Relaxed structures: F-43m BP(110) on Amm2 BaTiO3(010)

3 cells of BP(110) on 2 of BaTiO3(010), with [1-1-2] along [001]; the film is strained by +2.5% and +1.3% in the plane and −0.4% along its normal. The learned potential PET-MAD placed the film on the substrate, for up to three pairs of terminations. DFT then relaxed up to 6 Å on each side of the interface, with the rest of the substrate held and the rest of the film rigid, and the same atoms of each slab alone.

The strained slab of F-43m BP(110) alone (42 B and 42 P atoms), relaxed in r2SCAN+rVV10:
84
Lattice="0 5.6833 0 -7.9432 0 0 0 0 34.56" pbc="T T F"
P -6.485 0.457 6.829
P -3.837 2.352 6.83
P -1.19 4.247 6.829
B -4.62 0.64 7.283
B -1.972 2.534 7.284
B -7.268 4.429 7.284
B -7.125 1.398 8.508
P -1.144 1.355 8.508
P -6.439 3.249 8.507
B -4.477 3.293 8.508
P -3.792 5.144 8.508
B -1.829 5.188 8.508
P -6.463 0.444 10.102
B -4.482 0.457 10.113
P -3.815 2.339 10.103
B -1.834 2.351 10.113
B -7.129 4.246 10.112
P -1.167 4.233 10.102
B -7.124 1.396 11.701
P -1.165 1.388 11.701
P -6.461 3.283 11.701
B -4.477 3.291 11.702
P -3.813 5.177 11.701
B -1.829 5.185 11.701
P -6.462 0.444 13.296
B -4.479 0.452 13.296
P -3.815 2.339 13.296
B -1.831 2.347 13.296
B -7.127 4.241 13.296
P -1.167 4.233 13.296
B -7.127 1.399 14.889
P -1.167 1.391 14.889
P -6.462 3.286 14.889
B -4.479 3.294 14.889
P -3.815 5.18 14.889
B -1.831 5.188 14.889
P -6.462 0.444 16.483
B -4.479 0.452 16.483
P -3.815 2.339 16.483
B -1.831 2.347 16.483
B -7.127 4.241 16.483
P -1.167 4.233 16.483
B -7.127 1.399 18.076
P -1.167 1.391 18.076
P -6.462 3.286 18.076
B -4.479 3.294 18.076
P -3.815 5.18 18.076
B -1.831 5.188 18.076
P -6.462 0.444 19.67
B -4.479 0.452 19.669
P -3.815 2.339 19.67
B -1.831 2.347 19.669
B -7.127 4.241 19.669
P -1.167 4.233 19.67
B -7.127 1.399 21.263
P -1.167 1.391 21.263
P -6.462 3.286 21.263
B -4.479 3.294 21.263
P -3.815 5.18 21.263
B -1.831 5.188 21.263
P -6.462 0.444 22.856
B -4.479 0.452 22.856
P -3.815 2.339 22.856
B -1.831 2.347 22.856
B -7.127 4.241 22.856
P -1.167 4.233 22.856
B -7.13 1.402 24.444
P -1.17 1.392 24.449
P -6.466 3.286 24.449
B -4.482 3.296 24.444
P -3.818 5.181 24.449
B -1.834 5.191 24.444
P -6.441 0.403 26.044
P -3.794 2.298 26.044
P -1.146 4.192 26.044
B -4.477 0.445 26.058
B -1.83 2.34 26.058
B -7.125 4.234 26.058
B -7.263 1.573 27.281
B -4.615 3.468 27.281
B -1.967 5.362 27.281
P -1.186 1.394 27.734
P -6.481 3.288 27.734
P -3.833 5.183 27.734
